Relaxed crystal structures

YHf3O3N3 (R-3), relaxed in r2SCAN:
{"group": "R-3", "cell": {"a": 14.493, "c": 8.752}, "sites": [["Y", "3b", 0, 0, 0.5], ["Y", "9d", 0, 0.5, 0.5], ["Hf", "18f", 0.1063, 0.1829, 0.1497], ["Hf", "18f", 0.9019, 0.3176, 0.8457], ["O", "18f", 0.9034, 0.0583, 0.6229], ["O", "18f", 0.1787, 0.6032, 0.5628], ["N", "18f", 0.5256, 0.9993, 0.2386], ["N", "18f", 0.3983, 0.3278, 0.5856]]}

YThO2N (P3m1), relaxed in r2SCAN:
{"group": "P3m1", "cell": {"a": 3.828, "c": 5.871}, "sites": [["Th", "1b", "1/3", "2/3", 0.24], ["Y", "1c", "2/3", "1/3", 0.7387], ["O", "1a", 0, 0, 0.0059], ["O", "1b", "1/3", "2/3", 0.6718], ["N", "1c", "2/3", "1/3", 0.3576]]}

YThO2N (Ibca), relaxed in r2SCAN:
{"group": "Ibca", "cell": {"a": 10.932, "b": 11.069, "c": 10.968}, "sites": [["Y", "8b", 0.25, 0.25, 0.25], ["Th", "8c", 0.965, 0, 0.25], ["Y", "8d", 0.25, 0.9629, 0], ["Th", "8e", 0, 0.25, 0.9779], ["N", "16f", 0.3866, 0.1478, 0.3793], ["O", "16f", 0.3803, 0.3885, 0.1507], ["O", "16f", 0.1541, 0.3789, 0.3914]]}

La2YWO3N3 (P21), relaxed in r2SCAN:
{"group": "P2_1", "cell": {"a": 5.814, "b": 5.922, "c": 8.271, "beta": 89.44}, "sites": [["La", "2a", 0.7324, 0.055, 0.0002], ["La", "2a", 0.7526, 0.9686, 0.4967], ["Y", "2a", 0.2511, 0.0201, 0.7467], ["W", "2a", 0.7865, 0.5113, 0.7578], ["N", "2a", 0.8362, 0.4928, 0.9804], ["N", "2a", 0.9231, 0.2416, 0.6926], ["N", "2a", 0.0205, 0.7081, 0.6983], ["O", "2a", 0.6413, 0.5635, 0.5148], ["O", "2a", 0.4551, 0.3378, 0.7936], ["O", "2a", 0.5512, 0.8045, 0.8019]]}

YWO3N (P41), relaxed in r2SCAN:
{"group": "P4_1", "cell": {"a": 5.184, "c": 11.226}, "sites": [["Y", "4a", 0.7493, 0.7433, 0.625], ["W", "4a", 0.7542, 0.7563, 0.1205], ["N", "4a", 0.9014, 0.5192, 0.21], ["O", "4a", 0.5837, 0.995, 0.2134], ["O", "4a", 1.0203, 0.9147, 0.0392], ["O", "4a", 0.4863, 0.5952, 0.0437]]}

LiYTi2O6 (Pmc21), relaxed in r2SCAN:
{"group": "Pmc2_1", "cell": {"a": 7.52, "b": 5.234, "c": 5.5}, "sites": [["Li", "2a", 0, 0.2074, 0.98], ["Y", "2b", 0.5, 0.2301, 0.0411], ["Ti", "4c", 0.2364, 0.267, 0.5783], ["O", "2a", 0, 0.1505, 0.6052], ["O", "2b", 0.5, 0.3494, 0.6398], ["O", "4c", 0.2125, 0.5712, 0.4231], ["O", "4c", 0.3102, -0.0518, 0.8257]]}

YTiNbO6 (Pna21), relaxed in r2SCAN:
{"group": "Pna2_1", "cell": {"a": 11.019, "b": 5.184, "c": 7.372}, "sites": [["Y", "4a", 0.0445, 0.5435, 0.25], ["Nb", "4a", 0.1472, 0.0377, 0.9913], ["Ti", "4a", 0.1393, 0.031, 0.5087], ["O", "4a", 0.973, 0.2411, 0.0425], ["O", "4a", 0.9727, 0.238, 0.4575], ["O", "4a", 0.2111, 0.3837, 0.0659], ["O", "4a", 0.2065, 0.379, 0.4325], ["O", "4a", 0.1435, 0.939, 0.2514], ["O", "4a", 0.8831, 0.8233, 0.2479]]}

YTa2O5N (Pna21), relaxed in r2SCAN:
{"group": "Pna2_1", "cell": {"a": 11.211, "b": 5.247, "c": 7.486}, "sites": [["Y", "4a", 0.0424, 0.5387, 0.25], ["Ta", "4a", 0.1444, 0.0465, 0.9974], ["Ta", "4a", 0.1479, 0.0339, 0.5103], ["O", "4a", 0.9738, 0.2381, 0.0429], ["O", "4a", 0.9762, 0.2386, 0.459], ["N", "4a", 0.2067, 0.3784, 0.0705], ["O", "4a", 0.2088, 0.3792, 0.4352], ["O", "4a", 0.1416, 0.9297, 0.2512], ["O", "4a", 0.8853, 0.8285, 0.251]]}

YTa2O5N (Pna21), relaxed in HSEsol:
{"group": "Pna2_1", "cell": {"a": 11.118, "b": 5.203, "c": 7.431}, "sites": [["Y", "4a", 0.0424, 0.5391, 0.25], ["Ta", "4a", 0.1441, 0.0479, 0.9974], ["Ta", "4a", 0.1477, 0.0354, 0.5096], ["O", "4a", 0.9743, 0.2383, 0.0424], ["O", "4a", 0.9768, 0.2383, 0.4594], ["N", "4a", 0.2063, 0.3799, 0.0713], ["O", "4a", 0.2085, 0.3803, 0.4345], ["O", "4a", 0.1413, 0.9293, 0.2511], ["O", "4a", 0.8858, 0.8283, 0.2509]]}

YTiWO5N (Pna21), relaxed in HSEsol:
{"group": "Pna2_1", "cell": {"a": 10.897, "b": 5.173, "c": 7.282}, "sites": [["Y", "4a", 0.0426, 0.5467, 0.25], ["W", "4a", 0.1543, 0.0688, 1.005], ["Ti", "4a", 0.1283, 0.0495, 0.5106], ["O", "4a", 0.9794, 0.2352, 0.0409], ["O", "4a", 0.9783, 0.24, 0.4593], ["N", "4a", 0.2137, 0.3746, 0.064], ["O", "4a", 0.2092, 0.3869, 0.4349], ["O", "4a", 0.1417, 0.9375, 0.2466], ["O", "4a", 0.8835, 0.8365, 0.252]]}

YTa2O5N (Pc), relaxed in HSEsol:
{"group": "Pc", "cell": {"a": 9.077, "b": 11.127, "c": 9.075, "beta": 110.17}, "sites": [["Y", "2a", 0.6056, 0.7922, 0.8556], ["Y", "2a", 0.1022, 0.7923, 0.3497], ["Y", "2a", 0.3946, 0.706, 0.1445], ["Y", "2a", 0.8962, 0.7047, 0.6443], ["Ta", "2a", 0.9764, 0.8942, 0.9715], ["Ta", "2a", 0.475, 0.8947, 0.4716], ["Ta", "2a", 0.7259, 0.897, 0.235], ["Ta", "2a", 0.2268, 0.8975, 0.7353], ["Ta", "2a", 0.2784, 0.6093, 0.7618], ["Ta", "2a", 0.7737, 0.606, 0.2721], ["Ta", "2a", 0.5145, 0.6086, 0.5316], ["Ta", "2a", 0.0134, 0.6028, 0.0198], ["N", "2a", 0.7734, 0.9567, 0.8421], ["N", "2a", 0.2731, 0.9568, 0.3433], ["N", "2a", 0.9061, 0.544, 0.4735], ["N", "2a", 0.4654, 0.631, 0.7158], ["O", "2a", 0.8594, 0.7251, 0.8986], ["O", "2a", 0.3583, 0.7243, 0.3997], ["O", "2a", 0.6476, 0.7269, 0.1076], ["O", "2a", 0.1499, 0.7244, 0.6066], ["O", "2a", 0.5907, 0.9591, 0.0246], ["O", "2a", 0.0921, 0.9579, 0.5253], ["O", "2a", 0.4087, 0.8903, 0.6584], ["O", "2a", 0.9068, 0.8915, 0.1564], ["O", "2a", 0.9583, 0.6376, 0.2074], ["O", "2a", 0.3452, 0.7745, 0.8894], ["O", "2a", 0.8476, 0.7762, 0.3885], ["O", "2a", 0.1391, 0.7749, 0.0981], ["O", "2a", 0.6388, 0.7704, 0.5924], ["O", "2a", 0.4019, 0.5408, 0.9727], ["O", "2a", 0.2231, 0.5429, 0.1578], ["O", "2a", 0.7236, 0.5393, 0.6519], ["O", "2a", 0.5884, 0.6088, 0.3358], ["O", "2a", 0.0912, 0.6098, 0.8421], ["O", "2a", 0.5361, 0.8645, 0.2865], ["O", "2a", 0.0379, 0.8644, 0.7863]]}

YTa2O5N (Pc), relaxed in r2SCAN:
{"group": "Pc", "cell": {"a": 9.159, "b": 11.227, "c": 9.145, "beta": 110.17}, "sites": [["Y", "2a", 0.6056, 0.7942, 0.8556], ["Y", "2a", 0.1015, 0.7907, 0.3503], ["Y", "2a", 0.3934, 0.7043, 0.1462], ["Y", "2a", 0.8947, 0.7063, 0.6447], ["Ta", "2a", 0.973, 0.8952, 0.9709], ["Ta", "2a", 0.4872, 0.898, 0.4762], ["Ta", "2a", 0.7229, 0.8996, 0.2304], ["Ta", "2a", 0.2271, 0.8911, 0.734], ["Ta", "2a", 0.2773, 0.6024, 0.7609], ["Ta", "2a", 0.768, 0.6083, 0.264], ["Ta", "2a", 0.5093, 0.6099, 0.5319], ["Ta", "2a", 0.0245, 0.6047, 0.0248], ["N", "2a", 0.7742, 0.9581, 0.8435], ["N", "2a", 0.5911, 0.9573, 0.0243], ["N", "2a", 0.223, 0.5429, 0.1545], ["N", "2a", 0.4647, 0.6335, 0.7156], ["O", "2a", 0.2739, 0.9581, 0.3399], ["O", "2a", 0.9055, 0.5411, 0.4717], ["O", "2a", 0.8601, 0.7286, 0.8997], ["O", "2a", 0.3555, 0.7218, 0.3986], ["O", "2a", 0.6472, 0.7182, 0.1041], ["O", "2a", 0.1492, 0.7282, 0.6098], ["O", "2a", 0.0933, 0.9587, 0.5253], ["O", "2a", 0.402, 0.8908, 0.6538], ["O", "2a", 0.9108, 0.8916, 0.1598], ["O", "2a", 0.9575, 0.6345, 0.2087], ["O", "2a", 0.3437, 0.78, 0.8932], ["O", "2a", 0.8471, 0.7702, 0.3863], ["O", "2a", 0.1376, 0.7735, 0.0976], ["O", "2a", 0.6389, 0.7742, 0.5933], ["O", "2a", 0.4033, 0.5407, 0.9727], ["O", "2a", 0.7243, 0.5412, 0.6541], ["O", "2a", 0.5945, 0.6081, 0.3403], ["O", "2a", 0.0853, 0.6099, 0.838], ["O", "2a", 0.5349, 0.8627, 0.2868], ["O", "2a", 0.0379, 0.8676, 0.7855]]}

YTa2O5N (P21), relaxed in r2SCAN:
{"group": "P2_1", "cell": {"a": 10.479, "b": 11.245, "c": 7.492, "beta": 89.9}, "sites": [["Y", "2a", 0.1443, 0.0424, -0.0014], ["Y", "2a", 0.6498, 0.0465, 0], ["Y", "2a", 0.3969, 0.4583, 0.4986], ["Y", "2a", 0.8935, 0.4548, 0.4986], ["Ta", "2a", 0.8934, 0.1481, 0.7329], ["Ta", "2a", 0.8956, 0.1455, 0.2687], ["Ta", "2a", 0.6475, 0.35, 0.7559], ["Ta", "2a", 0.6521, 0.3564, 0.2458], ["Ta", "2a", 0.4037, 0.1454, 0.7491], ["Ta", "2a", 0.3937, 0.1406, 0.2563], ["Ta", "2a", 0.1442, 0.3572, 0.7572], ["Ta", "2a", 0.1433, 0.358, 0.2415], ["N", "2a", 0.9664, 0.1136, 0.5008], ["N", "2a", 0.8144, 0.2946, 0.6847], ["N", "2a", 0.8136, 0.2921, 0.3135], ["N", "2a", 0.5659, 0.2079, 0.8235], ["O", "2a", 0.5629, 0.2116, 0.1838], ["O", "2a", 0.0681, 0.2088, 0.8184], ["O", "2a", 0.068, 0.209, 0.1802], ["O", "2a", 0.316, 0.2917, 0.683], ["O", "2a", 0.3164, 0.2917, 0.3163], ["O", "2a", 0.4607, 0.119, 0.499], ["O", "2a", 0.2154, 0.3795, -0.0003], ["O", "2a", 0.7065, 0.392, -0.001], ["O", "2a", 0.849, 0.1325, -0.0002], ["O", "2a", 0.3373, 0.1455, 0.0014], ["O", "2a", 0.0973, 0.3558, 0.4997], ["O", "2a", 0.5867, 0.3612, 0.4989], ["O", "2a", 0.9963, 0.9654, 0.7978], ["O", "2a", 0.9948, 0.9667, 0.2024], ["O", "2a", 0.4955, 0.9806, 0.79], ["O", "2a", 0.4933, 0.9837, 0.2107], ["O", "2a", 0.2443, 0.5207, 0.7092], ["O", "2a", 0.2429, 0.5198, 0.2905], ["O", "2a", 0.748, 0.5331, 0.7065], ["O", "2a", 0.743, 0.5244, 0.2894]]}
